Relaxed crystal structures

YIn3O6 (Ia-3), relaxed in HSE06:
{"group": "Ia-3", "cell": {"a": 10.263}, "sites": [["In", "24d", 0.4679, 0, 0.25], ["Y", "8b", 0.25, 0.25, 0.25], ["O", "48e", 0.3937, 0.1513, 0.3835]]}

In3BO6 (Pnma), relaxed in HSE06:
{"group": "Pbnm", "cell": {"a": 4.665, "b": 10.839, "c": 9.168}, "sites": [["In", "8d", 0.9683, 0.6322, 0.4341], ["In", "4c", 0.9899, 0.9167, 0.25], ["B", "4c", 0.4026, 0.7174, 0.25], ["O", "4c", 0.712, 0.7185, 0.25], ["O", "4c", 0.273, 0.5919, 0.25], ["O", "8d", 0.2636, 0.7832, 0.1208], ["O", "8d", 0.7359, 0.9638, 0.0782]]}

In3GaO6 (Pna21), relaxed in HSE06:
{"group": "Pna2_1", "cell": {"a": 5.475, "b": 9.309, "c": 9.978}, "sites": [["In", "4a", 0.6886, 0.8395, 0], ["In", "4a", 0.1818, 0.3514, 0.7793], ["Ga", "4a", 0.839, 0.6587, 0.7004], ["In", "4a", 0.6728, 0.4608, 1.001], ["O", "4a", 0.3493, 0.8447, 0.8869], ["O", "4a", 0.0121, 0.5004, 0.6315], ["O", "4a", 0.5187, 0.6817, 0.6427], ["O", "4a", 0.5381, 0.6722, 0.1187], ["O", "4a", 0.8426, 0.327, 0.8669], ["O", "4a", 0.3558, 0.5016, 0.8963]]}

In3GaO6 (R3), relaxed in HSE06:
{"group": "R3", "cell": {"a": 5.367, "c": 14.239}, "sites": [["Ga", "3a", 0, 0, 0.354], ["In", "3a", 0, 0, 0.1408], ["In", "3a", 0, 0, 0.6446], ["In", "3a", 0, 0, 0.8594], ["O", "9b", 0.2906, 0.0073, 0.2559], ["O", "9b", 0.7049, 0.0284, 0.7507]]}

In3GaO6 (R-3), relaxed in HSEsol:
{"group": "R-3", "cell": {"a": 8.857, "c": 10.476}, "sites": [["In", "18f", 0.0425, 0.2668, 0.2067], ["Ga", "3a", 0, 0, 0], ["Ga", "3b", 0, 0, 0.5], ["O", "18f", 0.0243, 0.2041, 0.4027], ["O", "18f", 0.0267, 0.1851, 0.8827]]}
